Relaxed structures: amorphous SiO2/HfO2 with an oxide layer of 75% Cs and 25% La

Each slab has the added oxide between SiO2 below and HfO2 above. Learned potentials melted, quenched and relaxed it. DFT then relaxed only its middle, for up to 12 steps.

A slab (Cs6Hf24La2O102Si24), relaxed in r2SCAN:
158
Lattice="10.5 0 0 0 10.5 0 0 0 30" pbc="T T F"
O 8.519 3.264 5.249
O 7.074 5.351 5.178
O 4.987 6.878 5.338
O 9.658 9.838 5.37
O 0.181 1.954 5.518
O 0.359 4.674 5.53
O 10.15 7.222 5.541
O 5.812 2.971 5.617
O 2.232 6.563 5.608
O 7.643 7.976 5.619
O 3.707 4.437 5.653
Si 7.146 3.866 5.847
Si 6.57 6.749 5.829
Si 9.993 3.36 5.941
Si 3.713 6.039 6.001
Si 9.18 8.419 6.046
Si 0.732 6.16 6.11
Si 0.029 0.477 6.169
O 3.584 1.677 6.261
Si 4.358 3.107 6.35
O 1.559 10.446 6.378
Si 2.772 0.63 7.22
O 6.54 6.491 7.417
O 7.267 3.893 7.471
O 9.779 0.637 7.614
O 9.819 3.483 7.552
O 3.912 6.239 7.605
O 0.684 6.24 7.74
O 9.44 8.628 7.665
O 3.672 9.899 7.821
O 4.418 3.445 7.921
O 2.139 1.494 8.448
Si 8.556 4.02 8.426
Si 5.299 6.483 8.429
O 8.817 5.601 8.749
Si 9.726 9.904 8.69
Si 10.394 5.976 9.096
O 5.186 7.95 9.087
Si 4.135 9.175 9.188
Si 4.512 3.837 9.48
O 5.437 5.226 9.485
O 0.614 10.181 9.557
O 8.64 3.222 9.831
O 2.763 8.656 9.841
O 8.551 9.881 9.849
Si 1.503 1.046 9.878
O 0.39 4.647 9.884
O 0.316 7.289 9.951
O 4.904 10.337 9.987
O 5.051 2.491 10.243
O 3.106 4.137 10.207
O 0.454 2.083 10.544
Si 10.08 3.434 10.604
Si 1.729 7.739 10.668
O 2.788 1.007 10.909
Si 4.447 1.11 10.863
O 2.592 6.476 11.102
Si 8.144 9.64 11.428
Si 3.023 4.995 11.622
O 6.619 9.124 11.869
O 1.286 8.546 11.987
O 9.75 3.932 12.098
O 9.179 8.598 12.068
O 7.901 0.529 12.322
O 5.128 0.887 12.32
O 4.362 4.991 12.428
O 1.751 4.465 12.531
Cs 7.129 5.672 12.726
O 10.406 6.439 12.838
Si 10.492 8.09 12.899
Si 6.394 10.475 12.888
Si 0.259 4.856 13.052
Cs 3.977 7.806 13.712
Cs 0.33 1.327 14.293
O 0.174 8.745 14.302
O 6.2 10.227 14.428
O 10.436 4.365 14.516
Cs 3.999 3.159 14.719
O 7.963 5.11 15.97
O 4.692 5.973 16.04
O 3.475 9.642 15.982
O 1.537 6.112 16.061
Hf 10.018 5.352 16.274
O 6.631 8.046 16.347
La 1.134 8.59 16.502
Hf 5.463 9.829 16.515
O 4.979 1.291 16.7
O 1.834 1.991 16.696
Cs 8.018 2.123 16.94
Hf 6.526 6.083 16.926
O 9.63 7.187 16.877
Hf 3.105 5.934 17.23
O 9.818 9.852 17.324
Hf 3.117 0.77 17.47
O 10.405 4.165 17.708
Hf 8.331 8.534 17.792
O 6.995 10.11 17.995
O 2.932 4.331 18.305
O 5.717 4.805 18.337
O 2.693 7.501 18.253
O 1.783 9.972 18.293
O 4.524 9.754 18.396
O 7.253 6.864 18.65
Hf 1.275 3.011 18.751
O 10.324 1.587 19.089
O 3.136 1.949 19.146
Hf 4.619 3.378 19.282
Hf 10.493 10.104 19.398
O 6.171 2.106 19.488
O 9.21 8.596 19.508
Hf 3.379 8.801 19.84
Hf 6.258 0.199 19.888
Cs 0.303 6.434 19.947
O 4.752 7.36 20.12
Hf 6.235 5.977 20.28
O 0.783 3.716 20.456
O 8.11 0.206 20.582
La 8.93 2.561 20.667
O 7.87 4.74 20.75
O 1.365 9.447 20.676
O 4.78 4.576 20.772
O 4.619 10.038 20.838
O 6.335 6.136 22.448
O 9.836 6.137 22.448
O 2.831 0.889 22.451
O 6.336 0.886 22.45
O 9.833 0.889 22.454
O 2.83 6.14 22.452
O 2.834 3.61 22.647
O 6.334 3.609 22.641
O 9.835 3.609 22.649
O 2.833 8.861 22.649
O 6.335 8.858 22.644
O 9.833 8.86 22.644
Hf 1.085 4.725 22.936
Hf 4.584 4.724 22.932
Hf 8.085 4.723 22.93
Hf 1.082 9.976 22.936
Hf 4.585 9.973 22.933
Hf 8.084 9.975 22.935
Hf 2.834 2.137 24.036
Hf 6.334 2.138 24.034
Hf 9.833 2.138 24.04
Hf 2.833 7.388 24.038
Hf 6.334 7.386 24.034
Hf 9.833 7.387 24.034
O 1.083 0.843 24.411
O 4.583 0.841 24.405
O 8.084 0.843 24.41
O 1.082 6.093 24.411
O 4.586 6.09 24.406
O 8.085 6.092 24.404
O 1.084 3.286 24.463
O 4.585 3.283 24.459
O 8.08 3.286 24.461
O 1.081 8.535 24.462
O 4.585 8.533 24.46
O 8.083 8.534 24.461

A slab (Cs6Hf24La2O102Si24), relaxed in r2SCAN:
158
Lattice="10.5 0 0 0 10.5 0 0 0 30" pbc="T T F"
O 1.726 0.815 5.173
O 8.563 4.352 5.226
O 8.873 7.211 5.306
O 9.904 9.843 5.294
O 4.494 1.259 5.371
O 7.326 1.817 5.497
O 9.898 2.016 5.531
O 2.766 3.223 5.554
Si 0.227 0.651 5.835
O 5.592 3.574 5.778
O 6.58 5.995 5.835
Si 2.967 1.622 5.865
Si 8.563 2.838 5.912
Si 8.208 5.837 5.882
Si 5.797 2.002 6.039
O 1.761 5.754 6.058
Si 9.53 8.482 6.121
Si 2.728 4.519 6.507
Si 5.654 4.928 6.643
O 0.451 7.987 6.675
O 4.114 5.325 6.769
Si 1.43 6.865 7.21
O 8.553 8.902 7.335
O 0.432 0.506 7.45
O 2.876 1.287 7.459
O 8.455 3.114 7.526
O 8.64 5.703 7.453
O 5.712 1.647 7.61
O 2.737 7.598 7.84
O 2.188 3.916 7.923
O 6.353 4.644 8.089
Si 7.969 4.474 8.3
Si 1.719 0.686 8.434
O 0.811 6.047 8.461
Si 8.082 9.222 8.832
O 6.681 10.021 8.752
Si 5.981 0.949 9.013
Si 1.389 4.674 9.111
O 2.178 9.785 9.07
Si 2.728 8.293 9.337
O 1.402 1.633 9.695
O 7.892 7.835 9.664
O 9.098 10.163 9.709
O 4.608 0.718 9.851
O 6.909 1.954 9.901
O 8.174 4.582 9.866
O 4.266 8.275 9.906
O 0.156 4.073 9.95
O 2.336 4.715 10.412
O 1.834 7.625 10.506
Cs 5.017 4.859 10.713
Si 1.378 1.468 11.309
Si 7.786 7.678 11.284
Si 9.192 10.339 11.331
Si 4.379 0.689 11.47
Si 7 2.029 11.538
Si 0.897 4.404 11.491
Si 8.478 4.651 11.468
Si 4.685 8.237 11.489
O 0.15 0.453 11.712
O 6.221 7.787 11.676
O 2.832 0.939 11.814
O 8.123 6.202 11.82
O 8.083 0.888 11.945
O 8.719 8.871 11.922
O 5.46 1.783 12.014
O 7.407 3.519 12.024
O 1.313 2.891 12.062
Si 1.995 7.244 12.144
O 4.678 9.735 12.094
O 9.845 4.356 12.203
O 3.717 7.188 12.245
O 1.417 5.713 12.396
O 1.443 8.287 13.149
Cs 3.447 3.228 14.289
Cs 7.094 9.509 14.732
O 5.354 1.339 14.798
Cs 3.109 9.915 15.225
Cs 0.345 6.807 15.694
Cs 10.235 2.163 15.769
O 6.267 3.971 16.41
Hf 5.923 1.982 16.519
O 8.245 7.797 16.463
O 7.708 1.051 16.654
O 3.153 4.662 16.742
La 5.003 5.981 16.733
O 3.596 7.787 17.002
O 4.105 1.279 17.296
Hf 8.296 7.975 18.335
O 9.553 9.74 18.333
O 9.362 2.502 18.395
O 1.488 2.643 18.423
O 9.381 6.203 18.416
La 7.963 4.389 18.475
O 1.488 6.243 18.549
O 6.627 6.494 18.465
O 6.615 2.307 18.609
Hf 2.577 4.436 18.641
O 6.892 9.617 18.57
O 1.981 9.73 18.629
Hf 8.223 0.805 18.713
Hf 2.819 7.808 18.82
Hf 2.897 1.147 18.863
O 4.047 5.836 19.044
O 3.852 3.074 19.442
O 4.429 8.161 19.966
O 4.435 0.653 20.07
Hf 0.149 2.66 20.098
Hf 0.1 6.178 20.107
Hf 0.303 9.669 20.062
Hf 5.539 2.47 20.229
Hf 5.616 6.374 20.189
O 9.635 7.997 20.192
Hf 5.782 9.64 20.207
O 9.618 0.863 20.314
O 9.537 4.381 20.305
O 1.582 4.429 20.539
O 6.441 4.431 20.467
O 6.959 0.868 20.64
O 1.638 1.014 20.593
O 1.632 7.911 20.599
O 6.893 7.908 20.681
O 0.445 2.668 22.27
O 5.695 2.668 22.276
O 0.443 6.169 22.271
O 5.692 6.17 22.276
O 0.442 9.667 22.271
O 5.691 9.669 22.277
O 2.974 2.669 22.47
O 8.222 2.669 22.473
O 2.971 6.168 22.47
O 8.22 6.172 22.474
O 2.97 9.669 22.471
O 8.22 9.67 22.474
Hf 1.859 0.919 22.754
Hf 7.109 0.92 22.762
Hf 1.861 4.417 22.755
Hf 7.11 4.42 22.76
Hf 1.858 7.918 22.755
Hf 7.107 7.92 22.763
Hf 4.445 2.667 23.86
Hf 9.697 2.668 23.858
Hf 4.443 6.167 23.86
Hf 9.696 6.169 23.858
Hf 4.442 9.668 23.861
Hf 9.696 9.668 23.858
O 0.491 0.919 24.226
O 5.74 0.918 24.233
O 0.491 4.417 24.225
O 5.74 4.418 24.23
O 0.491 7.919 24.228
O 5.739 7.918 24.235
O 3.298 0.919 24.283
O 8.55 0.92 24.286
O 3.299 4.418 24.284
O 8.552 4.421 24.285
O 3.298 7.918 24.282
O 8.551 7.921 24.287

A slab (Cs6Hf24La2O102Si24), relaxed in r2SCAN:
158
Lattice="10.5 0 0 0 10.5 0 0 0 30" pbc="T T F"
O 9.453 1.031 5.191
O 2.692 1.472 5.204
O 0.976 9.902 5.183
O 3.265 4.152 5.426
O 4.354 6.725 5.449
O 9.105 8.671 5.39
O 3.424 9.337 5.376
O 8.498 3.562 5.573
Si 9.963 10.041 5.703
O 0.69 3.065 5.822
Si 2.359 10.477 5.798
O 5.934 4.643 5.861
O 8.193 6.123 5.917
Si 9.647 2.476 5.986
Si 2.338 2.895 5.954
Si 4.397 5.188 6.064
Si 4.208 8.184 6.196
Si 7.524 4.675 6.301
Si 8.807 7.499 6.523
O 5.645 8.907 6.475
O 9.979 10.101 7.325
O 2.252 0.192 7.43
O 10.143 7.243 7.386
O 9.347 2.107 7.549
O 2.799 2.696 7.51
O 3.351 7.867 7.549
O 3.961 5.355 7.633
O 7.769 8.031 7.63
O 7.481 0.161 7.677
Si 6.704 9.219 7.66
O 7.533 4.379 7.888
Si 9.003 0.622 8.106
Si 2.952 1.328 8.375
Si 3.072 6.487 8.385
O 1.5 6.109 8.518
O 4.458 0.77 8.639
Si 0.487 7.455 8.767
O 5.863 9.096 9.054
O 1.706 8.428 9.205
Si 7.288 4.098 9.483
O 9.235 0.257 9.625
O 2.371 1.794 9.807
O 6.092 5.136 9.809
O 3.847 6.623 9.807
Si 4.898 10.177 9.766
O 9.888 8.121 9.924
O 6.732 2.672 10.101
O 8.708 4.327 10.262
O 0.83 3.868 10.386
O 3.598 4.138 10.373
Si 4.642 5.404 10.509
O 3.619 9.577 10.532
Si 2.28 3.198 10.635
Si 9.957 9.682 10.601
Si 2.145 8.915 10.716
O 5.776 0.378 10.919
O 0.988 10.064 10.933
Si 9.918 3.675 11.223
Si 6.254 1.831 11.423
O 9.721 2.064 11.416
O 2.055 7.874 11.898
O 5.109 5.883 11.964
O 9.129 9.991 11.988
O 2.368 2.831 12.218
Cs 8.146 6.693 12.176
O 5.035 2.464 12.291
Si 9.019 1.089 12.528
O 7.425 1.525 12.497
O 9.964 4.357 12.654
Si 3.709 2.868 13.188
O 3.888 4.429 13.621
Si 5.109 5.568 13.594
O 9.578 1.305 13.993
Cs 4.647 9.92 13.995
La 2.166 6.97 14.076
O 6.496 5.066 14.155
O 4.471 6.865 14.29
O 3.293 2.018 14.447
La 0.636 3.185 14.511
O 1.133 5.262 14.964
Cs 7.379 2.617 15.64
O 2.472 8.515 15.754
Cs 7.755 6.673 16.394
Cs 3.452 4.189 16.523
O 10.434 2.911 16.765
O 5.069 9.754 17.031
Cs 0.147 10.189 17.15
Hf 3.591 8.391 17.342
O 4.713 6.823 17.465
Hf 0.328 3.261 18.644
O 1.908 7.862 18.62
O 9.469 7.922 18.62
O 1.604 1.695 18.746
O 9.553 5.008 18.719
O 6.954 1.385 18.805
O 1.627 4.856 18.825
O 6.841 4.724 18.913
O 6.736 8.224 18.927
Hf 5.758 10.133 18.869
O 4.402 4.577 19.032
Hf 0.256 6.552 19.217
O 4.415 1.204 19.263
Hf 5.564 6.375 19.259
O 4.14 9.034 19.364
Hf 5.514 2.952 19.552
O 9.308 2.824 19.996
O 9.258 10.092 20.209
Hf 8.283 8.287 20.284
Hf 2.674 1.447 20.38
Hf 8.278 4.79 20.356
Hf 8.195 1.179 20.474
Hf 2.908 4.766 20.451
O 4.045 6.583 20.539
Hf 2.721 8.245 20.469
O 9.399 6.54 20.751
O 6.728 10.106 20.847
O 4.051 3.041 20.899
O 1.529 3.148 20.901
O 1.528 6.542 20.904
O 6.887 6.469 20.869
O 1.91 10.083 20.878
O 6.902 3.064 20.961
O 2.769 1.312 22.561
O 8.02 1.311 22.563
O 2.769 4.806 22.559
O 8.019 4.808 22.564
O 2.768 8.311 22.557
O 8.017 8.309 22.562
O 0.241 1.314 22.758
O 5.491 1.307 22.751
O 0.24 4.81 22.755
O 5.491 4.803 22.756
O 0.24 8.311 22.757
O 5.49 8.305 22.754
Hf 1.359 3.062 23.046
Hf 6.609 3.056 23.044
Hf 1.354 6.559 23.041
Hf 6.605 6.555 23.045
Hf 1.356 10.062 23.044
Hf 6.607 10.057 23.044
Hf 4.023 1.305 24.145
Hf 9.272 1.311 24.148
Hf 4.02 4.803 24.145
Hf 9.271 4.808 24.148
Hf 4.018 8.305 24.142
Hf 9.268 8.309 24.147
O 2.728 3.06 24.521
O 7.977 3.059 24.521
O 2.724 6.561 24.512
O 7.974 6.562 24.52
O 2.725 10.057 24.517
O 7.975 10.059 24.519
O 5.17 3.052 24.57
O 10.42 3.062 24.574
O 5.165 6.554 24.569
O 10.416 6.558 24.57
O 5.167 10.056 24.566
O 10.417 10.061 24.569

A slab (Cs6Hf24La2O102Si24), relaxed in r2SCAN:
158
Lattice="10.5 0 0 0 10.5 0 0 0 30" pbc="T T F"
O 9.097 1.572 5.109
O 8.231 4.339 5.197
O 7.171 6.848 5.199
O 8.261 9.441 5.255
O 0.413 10.182 5.498
Si 9.341 0.075 5.76
O 3.192 10.084 5.85
Si 8.939 3.014 5.901
O 5.529 4.785 5.869
Si 7.1 5.345 5.879
Si 7.196 8.347 5.887
O 5.653 8.899 5.905
O 5.599 0.946 6.083
O 2.897 3.779 6.322
O 10.487 3.394 6.412
Si 4.717 10.113 6.47
Si 1.708 10.411 6.482
O 1.726 1.472 6.92
O 7.702 2.66 6.925
Si 4.393 4.19 6.928
Si 1.526 3.075 6.986
Si 6.295 1.896 7.221
O 9.164 0.213 7.378
O 7.541 5.536 7.439
O 7.702 8.119 7.416
O 5.116 2.912 7.624
O 1.435 9.415 7.738
O 4.487 10.1 8.079
O 4.138 5.215 8.161
O 6.744 0.899 8.413
Si 7.386 6.855 8.383
O 1.603 3.578 8.519
Si 8.28 0.438 8.698
O 5.848 6.997 8.882
Si 1.39 9.252 9.347
O 8.58 6.76 9.437
Si 4.965 5.746 9.486
O 0.594 7.858 9.54
O 8.825 1.675 9.586
O 8.095 9.662 9.702
Si 4.232 10.113 9.679
O 2.897 9.185 9.934
Si 1.13 4.009 9.983
O 0.141 5.285 10.015
Si 10.042 6.795 10.132
O 0.587 10.495 10.063
O 5.976 4.628 10.195
O 4.005 1.083 10.256
O 5.49 9.427 10.476
O 0.485 2.692 10.625
O 4.04 6.244 10.71
O 2.395 4.31 10.947
Si 7.003 9.714 10.934
Si 8.341 1.791 11.129
Si 0.552 1.178 11.2
O 7.985 3.336 11.444
O 7.105 0.78 11.476
Si 6.875 4.54 11.572
O 9.734 7.264 11.647
Si 2.982 5.618 11.808
O 7.512 5.971 11.867
O 9.59 1.175 12.005
O 7.453 8.634 12.047
O 1.73 0.988 12.233
La 3.759 2.04 12.241
O 1.985 6.628 12.448
Si 8.307 7.274 12.472
O 6.068 4.09 12.902
O 3.664 4.657 13
Cs 0.763 8.985 13.608
O 5.243 1.036 13.848
Si 4.976 4.677 14.024
O 8.653 7.227 13.997
Cs 0.264 5.049 14.129
O 2.905 1.603 14.813
O 5.212 5.987 14.839
Cs 8.012 1.75 14.872
O 4.854 3.36 15.008
Si 4.494 1.743 15.075
Cs 6.498 8.548 15.261
O 1.915 4 16.501
Cs 3.064 7.565 16.513
O 4.872 1.27 16.586
O 10.385 0.681 16.731
La 1.921 1.591 16.96
O 8.722 8.866 17.124
O 0.137 6.222 17.416
Cs 5.58 4.528 17.633
Hf 1.23 4.718 18.075
Hf 9.241 0.013 18.155
Hf 9.363 7.441 18.337
O 7.951 1.538 18.364
O 3.1 9.975 18.37
Hf 4.839 0.636 18.516
O 5.984 9.534 18.495
O 0.641 2.834 18.592
O 8.003 6.019 18.677
O 2.73 5.764 18.811
O 3.243 2.088 19.019
O 0.25 9.104 19.011
O 5.727 2.139 19.662
O 8.311 9.049 19.712
O 4.434 7.843 20.232
O 9.613 0.777 20.264
Hf 7.725 2.08 20.29
Hf 2.89 9.377 20.284
Hf 6.299 9.047 20.367
Hf 0.453 2.364 20.474
O 9.453 3.644 20.465
O 9.748 7.056 20.452
O 4.501 0.007 20.572
O 4.493 4.49 20.553
Hf 8.259 5.561 20.589
Hf 3.441 6.159 20.59
Hf 4.013 2.638 20.713
Hf 9.987 9.079 20.833
O 1.915 7.597 21.049
O 1.575 0.297 21.052
O 7.048 0.349 21.125
O 1.936 3.652 21.053
O 7.076 3.943 21.067
O 6.996 7.215 21.095
O 3.148 2.146 22.683
O 8.4 2.153 22.69
O 3.151 5.649 22.685
O 8.401 5.643 22.69
O 3.15 9.147 22.689
O 8.4 9.147 22.689
O 0.621 2.147 22.879
O 5.872 2.149 22.879
O 0.623 5.649 22.881
O 5.873 5.647 22.883
O 0.621 9.148 22.883
O 5.874 9.147 22.884
Hf 1.738 0.398 23.169
Hf 6.987 0.399 23.171
Hf 1.737 3.898 23.165
Hf 6.99 3.898 23.175
Hf 1.738 7.399 23.171
Hf 6.987 7.396 23.173
Hf 4.401 2.146 24.269
Hf 9.653 2.147 24.274
Hf 4.401 5.645 24.271
Hf 9.653 5.646 24.274
Hf 4.402 9.146 24.273
Hf 9.652 9.147 24.273
O 3.107 0.401 24.644
O 8.357 0.401 24.644
O 3.107 3.898 24.639
O 3.107 7.398 24.646
O 8.358 7.399 24.646
O 0.299 0.398 24.697
O 5.548 0.397 24.695
O 0.301 3.896 24.694
O 5.548 3.895 24.698
O 8.358 3.9 24.653
O 0.299 7.397 24.697
O 5.548 7.396 24.697

A slab (Cs6Hf24La2O102Si24), relaxed in r2SCAN:
158
Lattice="10.5 0 0 0 10.5 0 0 0 30" pbc="T T F"
O 8.393 4.509 5.034
O 8.244 7.063 5.024
O 7.973 9.884 5.109
O 0.347 5.81 5.245
O 7.394 2.097 5.376
O 5.726 4.216 5.509
O 3.001 4.612 5.538
Si 9.213 5.822 5.56
O 9.852 1.128 5.712
Si 7.237 3.66 5.813
Si 8.248 0.815 5.885
Si 8.273 8.459 5.865
O 0.649 3.451 5.956
Si 1.443 4.853 6.048
O 4.195 2.248 6.145
Si 4.308 3.884 6.232
O 9.821 8.393 6.302
Si 0.405 1.994 6.592
O 1.873 1.411 6.843
O 1.326 9.439 7.112
Si 3.43 1.327 7.233
O 9.158 5.789 7.187
O 7.431 8.527 7.281
O 3.8 10.243 7.337
O 7.784 0.582 7.438
O 7.485 3.846 7.425
O 1.698 5.361 7.579
Si 0.031 8.687 7.705
O 4.382 4.26 7.836
O 3.086 7.684 7.899
O 10.147 2.132 7.988
Si 2.68 9.255 7.96
Si 8.338 4.94 8.283
Si 7.905 9.722 8.319
Si 1.965 6.646 8.518
O 0.535 7.417 8.575
O 9.495 9.501 8.649
O 3.798 1.893 8.705
Si 4.292 3.365 9.213
O 7.432 5.978 9.164
O 9.178 4.006 9.391
Si 9.799 2.486 9.494
O 2.609 9.621 9.547
O 6.836 9.89 9.469
O 2.318 6.384 10.046
O 5.658 3.348 10.077
O 8.897 1.306 10.196
O 0.713 2.388 10.313
O 3.149 3.892 10.253
Si 7.274 6.517 10.707
O 6.452 7.92 11.019
Si 6.382 9.549 10.966
Si 3.195 9.714 11.057
O 8.781 6.801 11.192
O 4.818 10.001 11.21
O 9.733 9.329 11.351
Si 9.061 0.299 11.488
O 6.446 5.409 11.541
Si 6.059 3.789 11.638
Si 2.112 6.88 11.571
O 2.301 0.454 11.677
Si 1.203 1.674 11.686
O 2.966 8.266 11.79
Si 3.085 4.033 11.868
O 7.477 10.383 11.903
O 0.62 7.176 12.034
Si 9.621 7.865 12.147
O 10.269 1.134 12.362
O 7.153 2.978 12.386
O 4.571 3.756 12.45
O 2.634 5.535 12.369
O 1.982 2.923 12.453
Cs 9.59 4.414 13.304
O 9.031 7.934 13.586
Cs 5.804 7.354 14.281
Cs 6.03 1.081 14.601
Cs 1.499 0.902 15.201
O 4.187 9.534 15.549
Cs 3.662 4.299 15.944
O 10.324 3.438 16.2
Cs 8.86 8.86 16.37
O 6.376 2.998 16.677
O 6.978 6.136 16.685
O 4.247 6.808 16.811
O 1.437 9.289 16.849
La 8.399 4.292 16.884
Hf 3.376 8.587 16.983
O 10.002 0.78 18.16
Hf 5.816 6.512 18.214
O 7.222 0.834 18.445
La 0.95 3 18.429
O 2.181 0.987 18.524
Hf 5.984 2.62 18.552
O 5.061 4.535 18.571
O 10.031 4.976 18.625
O 4.542 8.721 18.649
O 6.996 8.203 18.674
O 4.761 1.008 18.757
O 2.153 7.934 18.793
Hf 0.977 9.862 18.805
O 2.255 5.077 18.908
O 10.028 8.101 18.999
O 7.85 3.1 19.141
Hf 6.106 9.924 19.335
Hf 0.842 6.492 19.384
O 7.51 5.873 19.482
Hf 8.848 1.116 19.712
Hf 8.82 4.516 20.25
Hf 3.76 4.554 20.223
Hf 8.34 7.753 20.208
Hf 3.412 1.155 20.259
O 2.479 2.906 20.341
O 10.05 2.776 20.39
O 4.631 6.492 20.397
Hf 3.434 8.211 20.433
O 2.329 9.921 20.484
O 7.828 9.86 20.462
O 10.349 10.45 20.495
O 5.025 2.885 20.606
O 9.835 6.201 20.842
O 4.925 9.897 20.98
O 1.806 6.928 21.111
O 7.08 7.296 21.801
O 9.394 8.289 22.027
O 8.835 4.157 22.227
O 3.725 4.655 22.334
O 6.356 1.273 22.443
Hf 10.15 10.185 22.408
O 3.742 1.275 22.493
O 9.063 1.378 22.471
O 6.253 4.72 22.452
O 3.792 8.125 22.458
O 0.971 4.748 22.676
Hf 0.301 6.744 22.659
Hf 5.232 3.002 22.829
Hf 10.4 2.946 22.936
Hf 5.338 6.535 22.859
O 1.042 1.089 23.001
O 1.064 8.692 23.206
Hf 5.139 10.214 23.172
Hf 7.913 7.956 23.531
O 5.938 8.483 23.661
Hf 7.825 4.648 23.855
O 9.217 6.381 23.867
Hf 7.692 1.335 24.007
Hf 2.518 4.751 23.979
O 8.652 9.856 23.97
Hf 2.618 1.471 24.14
Hf 2.759 8.097 24.116
O 6.586 3.087 24.337
O 3.865 3.072 24.369
O 6.787 6.322 24.357
O 3.943 6.363 24.378
O 1.489 6.506 24.42
O 9.061 3.005 24.489
O 1.387 3.081 24.541
O 3.319 10.052 24.564
O 6.076 0.392 24.747

A slab (Cs6Hf24La2O102Si24), relaxed in r2SCAN:
158
Lattice="10.5 0 0 0 10.5 0 0 0 30" pbc="T T F"
O 4.413 2.258 5.163
O 3.94 5.146 5.214
O 2.058 3.404 5.352
O 4.41 7.723 5.468
O 2.868 0.084 5.624
O 1.858 6.798 5.623
O 5.436 10.142 5.555
Si 3.628 3.621 5.697
O 9.622 7.086 5.672
O 7.02 7.79 5.829
Si 4.308 0.776 5.912
O 0.536 1.276 5.861
Si 3.434 6.524 5.95
O 0.703 9.109 6.042
Si 5.616 8.594 6.119
O 10.113 3.799 6.193
Si 0.883 2.815 6.282
O 7.891 5.193 6.302
Si 0.564 7.515 6.3
Si 8.194 6.815 6.423
Si 1.424 10.497 6.361
O 8.135 2.381 7.014
Si 8.693 3.921 6.966
O 3.928 3.719 7.286
O 4.317 1.161 7.504
O 3.536 6.479 7.559
O 5.439 8.671 7.735
O 1.507 2.741 7.798
O 0.491 7.145 7.896
O 1.609 0.13 7.983
O 6.822 0.281 8.032
O 8.406 7.182 8.004
Si 4.563 2.6 8.241
Si 7.302 1.797 8.298
O 6.127 2.892 8.339
O 8.848 4.271 8.527
Si 1.221 1.483 8.785
Si 9.74 7.282 8.942
Si 6.03 9.64 8.886
Si 3.748 6.743 9.114
O 10.178 1.542 9.196
O 4.06 2.87 9.718
O 7.829 1.784 9.832
O 5.04 6.216 9.824
O 4.767 10.153 9.77
O 9.996 5.976 9.878
O 7.007 8.899 9.909
Si 8.909 4.811 10.017
O 2.657 7.463 9.99
O 9.689 8.436 10.027
O 2.015 1.504 10.189
O 7.46 5.376 10.416
Si 9.313 1.929 10.542
O 9.409 3.569 10.897
Si 3.157 2.382 10.966
Si 6.118 5.894 11.122
Si 4.507 10.243 11.379
Si 7.02 8.798 11.538
Si 2.328 7.958 11.628
Si 9.803 8.12 11.682
O 4.053 1.234 11.786
O 6.397 7.328 11.849
O 0.877 8.669 11.83
O 3.388 9.183 11.823
O 9.556 1.207 11.889
O 2.679 3.538 11.897
O 5.934 9.893 12.104
O 5.543 4.875 12.169
O 8.477 9.052 12.157
O 9.622 6.772 12.453
O 2.571 6.752 12.598
Cs 6.92 2.188 13.027
Cs 1.285 0.697 13.52
Cs 0.069 4.247 13.461
La 3.701 4.987 13.622
O 2.818 3.337 14.719
Cs 7.695 6.265 14.872
O 8.031 3.29 15.318
O 4.655 6.792 15.4
Cs 1.725 8.055 15.936
O 0.111 1.89 15.99
La 2.116 2.68 16.648
O 2.855 0.187 16.806
Hf 9.104 2.875 16.786
Si 4.655 6.071 16.81
O 3.229 5.249 16.955
O 10.33 4.463 17.114
O 5.951 5.15 17.08
Cs 6.276 10.239 17.074
O 8.64 1.407 18.342
O 4.575 6.918 18.325
O 8.598 9.041 18.401
O 8.123 3.893 18.497
O 4.441 1.391 18.607
O 1.083 9.268 18.62
Hf 2.789 0.163 18.712
O 1.08 1.319 18.687
O 1.117 6.544 18.67
O 8.213 6.381 18.767
Hf 9.918 5.223 18.931
Hf 2.897 5.444 18.945
Hf 6.532 5.106 19.026
Hf 9.917 10.361 18.995
O 1.688 3.932 19.124
O 4.468 4.264 19.384
O 6.39 8.942 19.985
O 3.199 9.065 19.966
Hf 8.162 2.461 20.111
Hf 8.181 7.96 20.075
Hf 4.873 2.416 20.218
Hf 1.141 7.916 20.181
Hf 4.805 7.894 20.239
Hf 1.028 2.496 20.297
O 9.872 3.732 20.312
O 6.581 3.684 20.426
O 6.359 6.447 20.625
O 9.919 9.065 20.573
O 6.514 1.243 20.66
O 9.886 1.198 20.679
O 2.898 1.52 20.669
O 10.019 6.54 20.654
O 2.942 6.555 20.665
O 1.196 2.442 22.328
O 4.697 2.44 22.326
O 8.197 2.44 22.326
O 1.196 7.693 22.335
O 4.695 7.691 22.33
O 8.201 7.69 22.333
O 1.198 5.167 22.528
O 4.697 5.166 22.526
O 8.2 5.165 22.526
O 1.199 10.415 22.525
O 4.699 10.415 22.523
O 8.202 10.414 22.525
Hf 2.949 1.03 22.811
Hf 6.451 1.028 22.81
Hf 9.95 1.03 22.812
Hf 2.948 6.281 22.818
Hf 6.449 6.279 22.817
Hf 9.949 6.281 22.819
Hf 1.197 3.693 23.914
Hf 4.698 3.691 23.911
Hf 8.199 3.691 23.912
Hf 1.198 8.946 23.918
Hf 4.699 8.944 23.914
Hf 8.201 8.943 23.916
O 2.95 2.399 24.281
O 6.448 2.399 24.279
O 9.946 2.398 24.284
O 2.947 4.839 24.341
O 6.448 4.839 24.339
O 9.948 4.838 24.341
O 2.954 7.65 24.29
O 9.947 7.648 24.294
O 6.446 7.651 24.285
O 2.948 10.092 24.338
O 6.45 10.091 24.337
O 9.951 10.09 24.341
